Relaxed surfaces of CaFe4As3 (Pnma)

Miller indices refer to the conventional cell with roughly a = 11.9 Å, b = 3.7 Å, c = 11.6 Å. A slab's termination, or an adsorbate's site, needn't be the most stable one. Unless it was free, the lattice is the bulk crystal's, which may come from another functional.

A (101) slab (24 As, 8 Ca and 32 Fe atoms, net moment 0.8 μB), relaxed in r2SCAN:
64
Lattice="3.875 0 0 0 16.5541 0 0 0 31.7744" pbc="T T F"
As 2.906 6.114 7.585
Fe 0.969 4.842 7.861
Ca 0.969 14.328 8.646
As 0.969 2.724 8.889
Fe 2.906 4.362 9.367
As 2.906 16.329 9.477
Ca 0.969 7.307 9.627
As 2.906 12.516 9.727
Fe 0.969 10.921 10.083
Fe 2.906 2.035 10.372
As 2.906 9.409 10.495
Fe 0.969 4.142 10.978
Fe 0.969 16.356 10.983
Fe 2.906 14.544 11.305
As 2.906 5.778 11.382
Fe 0.969 12.882 11.487
As 0.969 1.885 12.146
Fe 2.906 11.374 12.074
Fe 0.969 9.676 12.231
Fe 2.906 3.507 12.452
Fe 2.906 7.915 12.491
As 0.969 14.898 12.914
Fe 0.969 5.595 13.067
Fe 2.906 13.422 13.559
As 0.969 11.648 13.696
Ca 2.906 0.305 13.984
As 0.969 7.893 13.978
Fe 0.969 3.286 14.161
As 2.906 4.896 14.514
Ca 2.906 9.774 15.277
Fe 0.969 12.813 15.803
As 0.969 1.494 15.912
As 2.906 14.275 15.862
Fe 2.906 2.956 15.972
Ca 0.969 5.995 16.497
As 0.969 10.873 17.261
Fe 2.906 12.483 17.614
As 2.906 7.876 17.797
Ca 0.969 15.464 17.791
As 2.906 4.121 18.078
Fe 0.969 2.347 18.216
Fe 2.906 10.174 18.707
As 2.906 0.871 18.86
Fe 0.969 7.854 19.283
Fe 0.969 12.262 19.322
Fe 2.906 6.093 19.544
As 2.906 13.884 19.629
Fe 0.969 4.395 19.7
Fe 2.906 2.887 20.287
As 0.969 9.991 20.392
Fe 0.969 1.225 20.47
Fe 2.906 11.627 20.796
Fe 2.906 15.967 20.791
As 0.969 6.36 21.279
Fe 0.969 13.733 21.402
Fe 2.906 4.848 21.691
As 0.969 3.253 22.047
Ca 2.906 8.462 22.147
As 0.969 15.994 22.298
Fe 0.969 11.406 22.407
As 2.906 13.045 22.885
Ca 2.906 1.441 23.128
Fe 2.906 10.927 23.913
As 0.969 9.654 24.19

A (112) slab (48 As, 16 Ca and 64 Fe atoms, net moment 0.7 μB), relaxed in r2SCAN:
128
Lattice="12.4613 0 0 -2.41 13.7122 0 0 0 27.2575" pbc="T T F"
As 7.185 8.652 7.22
As 0.965 7.776 7.975
Fe 7.641 10.805 8.243
Fe 3.481 2.047 8.274
Fe 5.893 2.916 8.294
As 1.704 3.696 8.256
Ca 0.97 10.634 8.306
As 11.412 1.094 8.449
As 8.275 3.084 8.408
Fe -1.362 8.493 8.36
Fe -1.842 13.027 8.423
As 0.509 13.444 8.523
Ca 7.22 5.864 8.613
As 6.325 12.886 8.685
Fe 3.97 4.399 8.918
Fe 5.565 8.714 8.915
Ca 11.192 4.066 9
As 10.103 10.704 8.966
As 3.753 10.377 9.169
Fe 1.972 5.986 9.288
Fe 1.183 1.51 9.382
Fe 8.284 8.779 9.38
As 9.899 6.812 9.48
As 4.461 6.656 9.558
Fe 8.563 12.687 9.719
Ca 3.489 13.388 9.657
Fe 9.337 1.345 9.906
Fe 2.595 8.334 10.049
Fe 6.056 10.784 10.041
Fe -0.123 7.301 10.137
As 4.687 2.391 10.29
Fe 7.043 3.068 10.49
Fe 10.676 9.014 10.658
Fe 2.517 3.587 10.765
Fe 11.715 1.095 11.002
Fe 4.987 4.734 11.144
As 0.534 9.572 11.093
Fe 8.314 10.565 11.053
Ca -0.637 12.339 11.24
Fe 6.611 12.96 11.252
As 0.623 5.305 11.382
Fe 2.987 6.242 11.607
Fe 3.885 10.592 11.592
As 10.237 3.087 11.65
As 7.327 5.116 11.738
As 1.632 1.567 11.77
As 7.546 1.177 11.868
Ca 6.221 7.864 11.879
Ca 10.256 6.019 12.3
As 8.937 12.73 12.268
As 2.383 12.343 12.353
Fe 0.057 3.247 12.487
Fe 0.986 7.572 12.474
As 9.113 8.801 12.51
As 6.17 10.799 12.479
As 3.283 8.552 12.696
Fe 9.852 0.988 12.859
Ca 4.669 1.567 12.993
As 3.433 4.306 13.09
Fe 4.734 12.776 13.055
Fe 8.209 3.34 13.175
Fe -0.933 9.237 13.176
Fe 1.441 10.296 13.37
Fe 5.751 4.933 13.599
Fe 9.532 10.894 13.658
Fe 1.381 5.531 13.887
Fe 3.754 6.59 14.081
Fe 7.074 12.487 14.082
Fe 10.548 3.051 14.202
As -0.612 11.521 14.167
Ca 0.562 0.548 14.265
Fe 7.841 1.127 14.399
As -0.462 7.275 14.561
As 6.17 7.026 14.748
As 9.112 5.028 14.779
Fe 1.835 8.255 14.783
Fe 2.764 12.58 14.771
As 0.438 3.484 14.904
As 6.345 3.097 14.989
Ca 5.027 9.808 14.957
As 10.146 0.937 15.389
Ca 9.062 7.963 15.379
As 3.599 0.547 15.488
As 7.956 10.711 15.519
As 5.046 12.74 15.607
Fe 11.397 5.235 15.666
Fe -0.166 9.585 15.651
As 2.198 10.522 15.876
Fe 8.672 2.867 16.005
Ca 3.458 3.488 16.018
Fe 10.295 11.093 16.114
Fe 6.969 5.262 16.205
As 2.287 6.255 16.164
Fe 5.978 1.02 16.255
Fe 0.304 12.24 16.493
Fe 4.607 6.813 16.599
Fe 8.239 12.759 16.767
As -1.865 13.436 16.967
Fe 2.944 8.526 17.12
Fe 9.227 5.043 17.216
Fe 0.226 7.493 17.208
Fe 8.355 0.77 17.351
Fe 6.72 3.14 17.539
Ca 11.794 2.439 17.601
As 10.821 9.171 17.699
As 5.384 9.015 17.778
Fe 4.049 0.604 17.876
Fe 6.999 7.048 17.878
Fe 0.85 9.84 17.97
As -0.932 5.45 18.088
As 5.18 5.123 18.292
Fe 9.717 7.113 18.343
Fe -1.149 11.428 18.339
Ca 4.09 11.76 18.258
As 8.958 2.941 18.572
Ca 8.063 9.963 18.645
As 2.312 2.382 18.734
As 6.28 1.021 18.809
Fe 4.663 2.8 18.834
As 7.008 12.743 18.85
Fe 4.183 7.334 18.898
Fe 1.751 0.067 18.984
Fe 7.642 5.022 19.014
Ca 1.851 5.193 18.951
As 1.117 12.131 19.001
Fe 9.389 12.911 18.964
As 1.856 8.051 19.283
As 8.098 7.175 20.037

A (100) slab (12 As, 4 Ca and 16 Fe atoms, net moment 2 μB), relaxed in r2SCAN:
32
Lattice="3.875 0 0 0 11.5659 0 0 0 26.246" pbc="T T F"
As 2.906 2.724 8.245
Fe 2.906 9.287 8.308
Fe 2.906 0.391 8.354
As 2.906 6.99 8.514
As 0.969 10.567 8.655
Ca 0.969 4.792 9.11
Fe 0.969 1.495 9.351
Fe 0.969 8.12 9.535
Fe 2.906 2.354 10.778
Fe 2.906 7.115 10.991
Ca 2.906 10.672 11.28
As 2.906 4.683 11.464
As 0.969 1.331 11.873
As 0.969 8.497 11.885
Fe 0.969 6.083 12.371
Fe 0.969 3.578 12.806
Fe 2.906 7.988 13.44
Fe 2.906 5.483 13.875
As 2.906 3.069 14.361
As 2.906 10.235 14.373
As 0.969 6.883 14.782
Ca 0.969 0.894 14.966
Fe 0.969 4.451 15.255
Fe 0.969 9.212 15.468
Fe 2.906 3.445 16.711
Fe 2.906 10.07 16.895
Ca 2.906 6.774 17.136
As 2.906 0.999 17.591
As 0.969 4.576 17.732
Fe 0.969 2.279 17.938
Fe 0.969 11.175 17.892
As 0.969 8.842 18.001

A (001) slab (12 As, 4 Ca and 16 Fe atoms), relaxed in r2SCAN:
32
Lattice="3.875 0 0 0 11.8435 0 0 0 26.264" pbc="T T F"
As 2.906 10.682 7.409
Fe 2.906 8.367 8.101
Fe 0.969 0.245 8.18
As 0.969 7.138 8.782
Fe 0.969 9.722 8.92
As 2.906 1.742 9.034
Ca 0.969 4.042 9.414
Fe 2.906 11.086 9.927
Fe 0.969 0.756 10.519
Ca 2.906 7.716 11.108
As 0.969 10.192 11.341
Fe 2.906 2.086 11.555
As 2.906 4.604 11.575
Fe 2.906 11.543 12.429
Fe 0.969 3.598 12.628
As 0.969 1.213 12.964
As 0.969 7.135 13.301
Fe 0.969 9.52 13.637
Fe 2.906 5.621 13.836
Fe 2.906 8.007 14.71
As 2.906 10.525 14.689
As 0.969 4.27 14.924
Ca 2.906 1.794 15.156
Fe 0.969 6.677 15.746
Fe 2.906 5.164 16.338
Ca 0.969 9.963 16.85
As 2.906 7.663 17.231
Fe 0.969 3.8 17.345
As 0.969 1.216 17.482
Fe 0.969 6.167 18.085
Fe 2.906 2.445 18.163
As 2.906 4.76 18.856

A (311) slab (48 As, 16 Ca and 64 Fe atoms, net moment 1.8 μB), relaxed in r2SCAN:
128
Lattice="12.1978 0 0 3.6931 16.1794 0 0 0 25.5837" pbc="T T F"
As 9.758 2.338 7.487
As 13.177 6.658 7.456
As 10.67 14.336 7.744
Fe 7.638 3.205 7.766
As 5.828 1.716 7.92
Fe 7.962 0.514 8.046
Ca 10.508 5.581 8.002
As 7.376 10.054 7.953
As 3.268 9.437 8.082
Fe 5.136 10.995 8.06
Ca 7.953 13.203 8.379
Fe 11.889 2.474 8.643
Fe 1.362 4.764 8.708
Fe 3.03 7.046 8.683
As 7.677 5.317 8.808
Fe 5.454 8.671 8.763
Fe 10.33 0.429 8.894
Fe 12.786 14.434 8.948
Fe 7.779 7.801 9.038
Fe 11.158 12.406 9.114
As 0.507 0.202 9.204
Ca 3.114 1.657 9.168
Fe 5.445 6.231 9.168
As 3.61 4.569 9.315
Fe 9.34 10.167 9.253
Ca 12.76 9.159 9.352
As 5.136 12.981 9.369
Fe 5.893 3.661 9.623
As 13.493 12.152 9.745
Fe 15.182 14.185 9.728
As 10.043 7.981 9.911
Fe 3.528 11.166 9.942
Fe 6.249 1.133 10.227
As 11.867 4.27 10.293
Fe 10.463 14.356 10.377
As 8.408 0.14 10.492
As 8.304 15.541 10.504
Ca 9.163 3.172 10.637
Fe 3.824 8.634 10.564
As 9.282 12.076 10.671
Fe 12.316 1.915 11.002
As 1.931 7.022 11.034
As 6.149 7.826 11.007
Ca 6.572 10.886 11.069
Fe 14.453 16.081 11.237
Fe 6.674 5.344 11.333
Fe 4.216 6.161 11.294
Fe 1.878 4.509 11.435
Fe 12.805 14.042 11.384
Fe 11.593 11.873 11.528
Ca 5.572 15.076 11.608
Fe 4.256 3.694 11.671
Fe 9.989 9.849 11.683
Fe 8.414 7.815 11.771
As 6.549 2.839 11.925
As 2.333 2.032 12.039
Fe 4.636 1.191 12.248
Ca 11.465 6.653 12.176
As 15.113 13.872 12.25
As 3.868 10.433 12.289
Fe 13.955 11.651 12.353
As 12.285 9.668 12.569
As 8.727 5.558 12.67
Fe 2.265 8.683 12.792
Fe 8.702 14.822 12.792
As 10.744 1.768 12.914
As 10.88 13.837 13.015
Fe 9.209 11.854 13.23
Fe 2.637 6.135 13.335
As 8.051 9.634 13.334
As 7.098 13.072 13.295
Ca 8.007 0.673 13.408
As 4.941 5.294 13.545
As 12.922 4.487 13.659
Fe 14.751 15.691 13.813
Fe 3.017 3.632 13.913
Fe 13.176 13.656 13.9
Ca 5.394 8.429 13.976
Fe 5.396 2.817 14.148
Fe 11.571 11.633 14.056
Fe 10.36 9.464 14.2
Fe 3.057 1.165 14.289
Fe 0.6 1.982 14.251
Fe 8.712 7.424 14.347
As 5.343 0.305 14.549
Ca 4.395 12.62 14.515
Fe 7.155 5.412 14.581
As 4.818 15.679 14.576
Ca 10.308 4.155 14.946
As 13.883 11.43 14.913
Fe 7.143 14.871 15.02
As 11.064 7.186 15.092
As 2.663 7.964 15.08
Fe 12.701 9.15 15.206
As 7.604 3.056 15.29
Fe 13.223 6.193 15.357
Fe 7.439 12.339 15.642
As 13.122 15.525 15.672
As 9.671 11.354 15.838
Fe 7.983 9.32 15.855
Fe 1.381 3.665 15.96
As 5.831 10.524 16.215
Ca 10.405 14.347 16.231
As 3.663 2.757 16.268
Fe 13.824 13.339 16.33
Fe 1.828 1.095 16.415
Ca 4.159 5.669 16.415
As 6.767 7.124 16.38
Fe 12.006 11.099 16.47
Fe 15.386 15.704 16.546
Fe 10.379 9.071 16.636
Fe 9.142 6.897 16.69
As 11.794 2.009 16.776
Fe 5.512 14.835 16.821
Fe 4.244 0.28 16.901
Fe 5.912 2.562 16.875
Fe 7.582 4.852 16.941
Ca 3.014 10.302 17.204
Fe 11.509 6.812 17.538
Fe 5.831 12.51 17.524
As 7.699 14.068 17.501
Ca 8.963 1.745 17.582
As 3.591 13.451 17.631
As 1.446 5.61 17.664
Fe 11.833 4.121 17.818
As 12.495 9.17 17.84
As 6.294 0.669 18.127
As 9.714 4.988 18.097

A (210) slab (48 As, 16 Ca and 64 Fe atoms), relaxed in r2SCAN:
128
Lattice="11.5659 0 0 0 14.1539 0 0 0 27.7663" pbc="T T F"
As 6.71 0.197 7.469
As 10.638 7.274 7.471
Ca 0.728 1.16 7.854
As 9.785 2.929 7.892
Ca 5.055 8.236 7.854
As 7.561 10.006 7.886
Fe 8.832 0.798 8.052
Fe 4.525 0.915 8.089
Fe 8.516 7.877 8.05
Fe 1.258 7.991 8.089
Fe 9.468 5.289 8.633
Fe 7.88 12.366 8.63
As 2.844 6.309 8.67
As 2.939 13.386 8.669
Fe 0.444 5.747 8.783
Fe 5.34 12.824 8.782
As 4.179 3.122 8.854
As 7.142 6.169 8.86
As 1.605 10.198 8.852
As 10.207 13.243 8.857
Fe 11.105 3.619 9.723
Fe 2.156 4.052 9.737
Fe 6.243 10.696 9.721
Fe 3.627 11.129 9.735
Fe 3.266 1.307 10.197
Fe 10.076 1.406 10.191
Ca 6.679 1.894 10.183
Fe 2.517 8.383 10.198
Fe 7.274 8.484 10.192
Ca 10.671 8.968 10.184
As 0.975 1.874 10.627
As 4.808 8.95 10.627
Ca 4.911 5.782 10.73
Ca 0.872 12.859 10.729
As 10.575 5.769 10.87
As 6.774 12.846 10.868
Fe 1.455 6.179 10.982
Fe 4.328 13.255 10.981
Fe 8.265 6.263 11.06
Fe 9.084 13.339 11.057
Fe 9.466 3.618 11.703
Fe 7.883 10.694 11.697
Fe 0.402 4.009 12.016
Fe 5.381 11.085 12.014
As 7.179 4.352 12.103
As 10.17 11.428 12.1
As 2.799 4.356 12.188
As 2.984 11.432 12.186
As 4.412 1.211 12.331
As 8.751 1.256 12.309
As 1.371 8.288 12.331
As 8.597 8.334 12.311
Fe 11.16 1.679 12.651
Fe 6.188 8.755 12.651
Fe 2.167 2.026 12.963
Fe 3.616 9.102 12.961
Fe 7.209 6.499 13.421
Fe 3.34 13.483 13.45
Fe 10.139 13.576 13.418
Fe 2.443 6.406 13.452
As 4.785 6.903 13.678
Ca 10.746 6.857 13.703
Ca 6.603 13.934 13.701
As 0.997 13.98 13.676
As 10.569 3.719 14.09
Ca 4.963 3.765 14.065
Ca 0.82 10.842 14.064
As 6.781 10.796 14.088
Fe 1.427 4.123 14.348
Fe 8.226 4.216 14.317
Fe 4.357 11.199 14.345
Fe 9.123 11.293 14.314
Fe 9.399 1.519 14.803
Fe 7.95 8.596 14.805
Fe 0.406 1.866 15.116
Fe 5.378 8.943 15.115
As 7.154 2.334 15.436
As 10.195 9.411 15.435
As 2.815 2.288 15.457
As 2.969 9.364 15.455
As 8.582 6.267 15.58
As 8.767 13.343 15.578
As 1.396 6.27 15.666
As 4.387 13.347 15.663
Fe 11.163 13.69 15.75
Fe 6.185 6.614 15.752
Fe 3.683 7.004 16.069
Fe 2.1 14.08 16.063
Fe 2.482 4.359 16.71
Fe 3.301 11.436 16.706
Fe 7.238 4.443 16.786
Fe 10.111 11.52 16.784
As 4.792 4.853 16.898
As 0.991 11.93 16.896
Ca 10.694 4.84 17.038
Ca 6.655 11.917 17.037
As 10.591 1.671 17.139
As 6.758 8.748 17.14
Ca 4.887 1.651 17.584
Fe 1.49 2.139 17.575
Fe 8.3 2.238 17.569
Ca 0.895 8.73 17.582
Fe 4.292 9.214 17.574
Fe 9.049 9.315 17.569
Fe 7.939 6.57 18.031
Fe 5.322 7.002 18.045
Fe 9.41 13.646 18.03
Fe 0.461 14.079 18.043
As 7.387 0.423 18.913
As 1.359 4.455 18.909
As 9.961 7.501 18.914
As 4.423 11.529 18.906
Fe 6.226 4.874 18.985
Fe 11.122 11.952 18.983
As 8.627 4.312 19.098
Fe 3.685 5.333 19.136
As 8.721 11.39 19.096
Fe 2.098 12.41 19.134
Fe 7.04 2.63 19.678
Fe 2.734 2.747 19.714
Fe 10.308 9.708 19.678
Fe 3.05 9.821 19.716
As 1.781 0.616 19.875
Ca 10.838 2.385 19.912
As 4.005 7.693 19.88
Ca 6.511 9.462 19.912
As 4.856 3.347 20.298
As 0.928 10.425 20.295

A (212) slab (48 As, 16 Ca and 64 Fe atoms, net moment 2.6 μB), relaxed in r2SCAN:
128
Lattice="13.9224 0 0 4.3142 13.4804 0 0 0 26.025" pbc="T T F"
As 6.764 6.932 6.801
Fe 8.89 1.339 7.819
Fe 4.702 7.469 7.944
As 4.311 3.516 7.983
Fe 6.298 4.992 8.047
Ca 9.517 6.266 8.042
Fe 11.209 13.309 7.966
As 12.447 6.71 8.075
As 2.398 6.524 8.153
Fe 9.183 11.14 8.225
As 8.165 3.532 8.339
As 12.198 2.794 8.401
Ca 1.278 3.867 8.518
As 14.877 9.473 8.624
Fe 6.148 2.084 8.729
As 8.9 13.441 8.67
Fe 16.959 10.622 8.757
Ca 6.114 12.567 9.108
As 13.209 12.68 9.073
Fe 10.913 0.872 9.168
Fe 6.737 7.453 9.178
As 5.147 9.553 9.242
As 8.974 9.013 9.273
Ca 11.973 9.785 9.252
Fe 4.376 5.574 9.372
As 17.148 12.895 9.448
Fe 12.185 4.94 9.564
Fe 14.232 7.198 9.565
Fe 2.925 8.355 9.677
Fe 10.189 3.132 9.789
Fe 15.11 11.563 10.042
Fe 8.205 1.527 10.095
Fe 10.888 13.093 10.347
Fe 4.114 3.178 10.386
Fe 9.01 11.38 10.606
As 2.159 1.789 10.715
Fe 2.353 6.163 10.745
Fe 7.047 9.658 10.702
Fe 4.944 7.452 10.84
As 10.219 5.373 10.865
Ca 7.266 4.769 11.049
As 14.059 4.957 11.03
Ca 13.141 1.96 11.233
Fe 14.925 9.187 11.173
Fe 4.045 0.312 11.324
As 5.999 1.981 11.286
As 10.216 1.285 11.502
As 12.703 7.959 11.496
As 4.388 5.145 11.799
Ca 3.9 11.055 11.786
As 6.809 11.804 11.774
Fe 13.009 12.809 11.807
Fe 2.153 3.947 11.994
As 11.033 11.136 11.971
Ca 9.812 8.301 12.055
As 6.914 7.66 12.157
As 2.95 8.154 12.259
Fe 9.981 3.495 12.393
Fe 12.052 5.683 12.472
Fe 14.677 6.923 12.495
As 14.89 11.353 12.455
Fe 8.009 1.732 12.666
Fe 10.394 13.456 12.812
Fe 12.936 9.991 12.854
Fe 1.966 1.595 13.171
Fe 8.822 11.611 13.214
Fe 6.893 9.854 13.359
Fe 14.147 4.663 13.53
As 13.935 0.233 13.57
Fe 2.85 5.903 13.553
Fe 4.921 8.091 13.632
As 11.953 3.432 13.766
As 7.988 3.926 13.868
Ca 5.09 3.285 13.97
Fe 12.75 7.639 14.031
As 3.869 0.45 14.054
Ca 11.002 0.531 14.239
As 10.514 6.441 14.226
Fe 6.208 12.257 14.218
As 12.407 13.262 14.251
As 2.199 3.627 14.529
As 4.686 10.301 14.523
As 8.904 9.605 14.739
Fe 10.858 11.274 14.701
Ca 15.684 9.626 14.792
Fe 13.9 2.398 14.852
As 14.766 6.628 14.995
Ca 7.636 6.817 14.976
Fe 9.958 4.134 15.185
As 4.683 6.213 15.16
Fe 7.855 1.928 15.323
Fe 12.549 5.423 15.28
As 12.744 9.797 15.311
Fe 5.892 0.206 15.419
Fe 10.788 8.408 15.639
Fe 8.328 11.973 15.678
Fe 6.697 10.059 15.93
Fe 13.714 0.022 15.983
Fe 4.713 8.454 16.236
Fe 11.977 3.231 16.348
Fe 14.593 4.388 16.46
Fe 2.717 6.646 16.461
As 15.99 12.171 16.577
Fe 10.526 6.012 16.653
Ca 2.929 1.801 16.773
As 9.755 2.033 16.783
As 5.928 2.573 16.752
Fe 8.166 4.133 16.847
Fe 3.989 10.714 16.857
Ca 13.102 12.5 16.917
As 6.007 12.387 16.952
Fe 11.866 0.964 17.268
Fe 8.754 9.502 17.296
As 13.948 2.113 17.401
As 10.317 11.625 17.355
Ca 13.625 7.719 17.507
As 16.627 8.792 17.624
As 6.738 8.054 17.686
Fe 5.72 0.446 17.8
As 12.504 5.062 17.872
As 2.455 4.876 17.95
Ca 5.386 5.32 17.983
Fe 8.604 6.594 17.978
As 10.591 8.07 18.042
Fe 10.2 4.117 18.081
Fe 8.008 11.757 18.059
Fe 6.012 10.247 18.206
As 8.138 4.654 19.224

A (112) slab (48 As, 16 Ca and 64 Fe atoms, net moment 4 μB), relaxed in r2SCAN:
128
Lattice="12.4613 0 0 -2.41 13.7122 0 0 0 28.5388" pbc="T T F"
As 5.573 1.25 7.248
As 7.095 8.578 8.092
Fe 7.677 1.038 8.338
Fe 3.713 1.836 8.642
As 1.862 3.533 8.893
Fe 6.038 2.777 8.951
Ca 0.548 10.379 8.978
Fe 7.556 10.751 9.006
Fe -1.895 13.017 9.044
As 11.48 1.136 9.117
As 8.412 3.158 9.147
As 0.461 13.291 9.139
As 6.264 12.859 9.317
Ca 7.325 5.888 9.361
Fe 4.134 4.269 9.475
Fe 5.186 8.748 9.459
Ca 11.418 4.076 9.706
As 10.034 10.766 9.735
As 3.448 10.332 9.817
As 10.395 6.941 9.873
Fe 8.646 8.714 9.91
Fe 1.344 1.419 10.018
Fe 2.111 5.639 10.144
As 4.406 6.605 10.15
Ca 3.31 13.305 10.224
Fe 8.532 12.701 10.379
Fe 9.403 1.34 10.573
Fe 5.804 10.83 10.675
Fe 0.162 7.247 10.803
As 4.66 2.335 10.874
Fe 2.648 8.278 10.876
Fe 7.002 3.057 11.183
Fe 10.767 8.999 11.264
Fe 2.596 3.589 11.467
Fe 8.215 10.494 11.627
Fe 11.748 1.065 11.65
As 0.579 9.555 11.692
Fe 4.943 4.708 11.755
Ca -0.626 12.312 11.895
Fe 6.564 12.922 11.889
As 0.66 5.273 12.109
As 10.267 3.059 12.294
Fe 3.018 6.288 12.342
Fe 3.836 10.62 12.28
As 1.648 1.54 12.419
As 7.298 5.142 12.369
As 7.545 1.176 12.515
Ca 6.17 7.883 12.495
Ca 10.21 6.018 12.805
As 8.916 12.688 12.904
As 9.119 8.759 13.046
As 2.332 12.387 12.987
Fe 1.007 7.575 13.13
As 6.137 10.764 13.122
Fe 0.082 3.218 13.164
As 3.327 8.592 13.415
Fe 9.854 0.96 13.496
Ca 4.68 1.599 13.617
Fe -0.941 9.202 13.731
Fe 4.71 12.776 13.675
Fe 8.224 3.354 13.807
As 3.45 4.332 13.758
Fe 1.426 10.309 13.927
Fe 5.752 5.002 14.264
Fe 9.53 10.825 14.275
Fe 1.395 5.518 14.612
Fe 7.058 12.473 14.731
Fe 3.762 6.625 14.808
As -0.629 11.495 14.781
Ca 0.551 0.515 14.922
Fe 10.572 3.051 14.863
Fe 7.839 1.154 15.043
As -0.506 7.235 15.123
As 9.146 5.063 15.417
Fe 1.814 8.252 15.409
Fe 2.739 12.609 15.375
As 6.163 7.068 15.492
As 6.367 3.139 15.635
As 0.49 3.44 15.552
Ca 5.073 9.809 15.734
As 10.148 0.939 16.024
Ca 9.113 7.944 16.044
As 3.584 0.575 16.119
Fe -0.197 9.539 16.197
As 7.984 10.685 16.17
As 5.015 12.768 16.245
Fe 11.447 5.207 16.259
As 2.161 10.554 16.43
Ca 3.447 3.515 16.643
Fe 8.718 2.905 16.65
As 2.242 6.272 16.847
Fe 10.34 11.119 16.783
Fe 5.945 1.049 16.889
Fe 7.068 5.333 16.911
Fe 0.225 12.238 17.072
Fe 4.516 6.828 17.274
Fe 8.281 12.77 17.356
Fe 0.174 7.549 17.663
Fe 2.659 8.58 17.736
As -1.839 13.492 17.664
Fe 9.478 4.997 17.864
Fe 8.29 0.774 17.966
Fe 6.75 3.126 18.159
Ca 11.973 2.522 18.314
As -1.585 9.222 18.389
Fe 0.71 10.188 18.395
Fe 3.888 0.696 18.521
Fe 6.636 7.113 18.629
As -0.627 5.495 18.722
As 4.888 8.886 18.666
As 5.249 5.061 18.804
Ca 3.864 11.751 18.833
Fe 10.096 7.079 19.08
Fe -1.312 11.558 19.064
As 9.018 2.968 19.222
Ca 7.957 9.939 19.178
As 6.212 0.978 19.421
As 2.36 2.536 19.4
As 6.871 12.669 19.392
Fe 4.716 2.81 19.495
Fe 7.726 5.076 19.533
Ca 2.273 5.448 19.561
As 0.959 12.294 19.646
Fe 9.245 13.05 19.588
Fe 1.518 0.278 19.897
Fe 10.016 1.076 20.201
As 8.188 7.249 20.447
As 12.119 0.865 21.291

A (110) slab (36 As, 12 Ca and 48 Fe atoms), relaxed in r2SCAN:
96
Lattice="11.5659 0 0 0 12.4613 0 0 0 25.8767" pbc="T T F"
As 10.218 2.623 7.208
As 7.801 6.368 7.638
As 1.963 5.937 7.712
Fe 0.017 4.572 7.942
Ca 1.119 0.961 8.02
As 6.97 12.427 8.063
Fe 9.079 4.46 8.34
As 3.816 2.723 8.354
Fe 4.67 0.565 8.531
Fe 9.172 0.796 8.467
Ca 10.567 8.223 8.653
As 4.805 8.675 8.722
Fe 7.168 8.35 8.815
Fe 2.668 7.837 8.914
Ca 4.917 5.602 9.199
Fe 1.942 3.823 9.348
As 10.397 11.372 9.36
Fe 8.067 10.745 9.475
Fe 5.569 10.884 9.471
As 3.1 11.49 9.465
Fe 10.736 3.048 9.578
As 10.481 5.553 10.034
Fe 8.22 6.347 10.047
Fe 1.296 6.096 10.128
Fe 3.291 1.391 10.414
Ca 6.698 1.787 10.433
Fe 10.175 1.001 10.685
As 1.261 8.503 10.683
As 0.964 1.839 10.756
As 8.591 8.618 10.808
Fe 6.114 8.963 10.908
Fe 3.579 9.463 10.947
As 7.029 4.671 11.279
Fe 9.282 3.758 11.386
Fe 0.366 4.187 11.509
As 2.802 4.74 11.499
Ca 0.857 11.374 11.542
As 6.777 11.287 11.685
Fe 4.386 11.797 11.696
Fe 9.061 11.736 11.963
Fe 2.361 6.998 12.316
Fe 7.125 7.007 12.254
As 4.697 7.54 12.345
As 4.503 1.766 12.463
Ca 10.712 7.395 12.462
As 8.731 1.642 12.584
Fe 11.101 2.192 12.729
Fe 2.203 2.649 12.812
Fe 7.987 9.413 13.071
Fe 5.319 9.87 13.154
As 2.948 10.422 13.298
Ca 4.929 4.668 13.42
As 10.287 10.297 13.42
As 10.48 4.522 13.536
Fe 1.342 5.056 13.628
Fe 8.144 5.065 13.566
Fe 3.279 0.328 13.924
Fe 10.169 0.266 14.188
As 0.994 0.775 14.198
Ca 6.64 0.688 14.339
As 8.586 7.323 14.384
Fe 6.149 7.875 14.372
Fe 3.499 8.305 14.496
As 1.246 7.393 14.603
Fe 9.362 2.601 14.935
Fe 0.331 3.1 14.974
As 2.807 3.446 15.075
As 6.748 10.223 15.126
As 7.044 3.56 15.199
Fe 4.392 11.059 15.196
Ca 0.916 10.277 15.45
Fe 9.074 10.673 15.469
Fe 2.437 5.718 15.834
Fe 7.079 5.967 15.755
As 4.699 6.509 15.849
Fe 4.955 9.013 16.304
As 8.882 0.574 16.418
Fe 11.351 1.18 16.412
Fe 2.283 1.321 16.408
As 4.612 0.691 16.517
Fe 7.726 8.239 16.537
Ca 10.7 6.461 16.682
Fe 8.45 4.225 16.97
Fe 1.384 3.715 17.067
As 10.587 3.39 17.159
Ca 4.783 3.84 17.229
Fe 3.388 11.27 17.415
Fe 10.453 11.499 17.352
Fe 3.298 7.603 17.543
As 9.6 9.341 17.528
As 1.187 12.098 17.82
Fe 5.801 7.492 17.943
Ca 6.902 11.103 17.862
As 2.017 5.697 18.244
As 7.746 6.126 18.171
As 4.434 9.442 18.672
